Relaxed structures: AuSn with Pt on 2 of 10 Au sites and Pb on 5 of 10 Sn sites

The cell and atoms relaxed within their starting symmetry. The learned potential PET-MAD chose the sites of any additives.

The crystal (Au8Pb5Pt2Sn5), relaxed in r2SCAN:
20
Lattice="7.1315 -0.022 -0.0195 -0.0237 7.611 0.0002 -0.37 -3.8041 8.6819" pbc="T T T"
Au 0.109 0.002 0.129
Au 3.737 3.722 0.184
Sn 6.205 2.51 0.795
Sn 2.49 1.33 1.011
Pt 1.353 3.786 1.73
Au 5.026 0.021 1.834
Sn 0.355 6.217 2.545
Sn 3.61 5.155 2.63
Au 6.066 3.795 3.274
Pt 2.657 -0.001 3.367
Pb 1.476 2.52 4.284
Sn 4.955 1.259 4.364
Au 0.276 -0.04 4.975
Au 3.961 3.806 5.135
Pb 6.525 -2.642 6.045
Pb 2.856 -1.164 5.996
Au 5.423 -0.047 6.927
Au 1.917 3.902 7.081
Pb 0.85 1.204 7.811
Pb 4.347 2.527 7.837
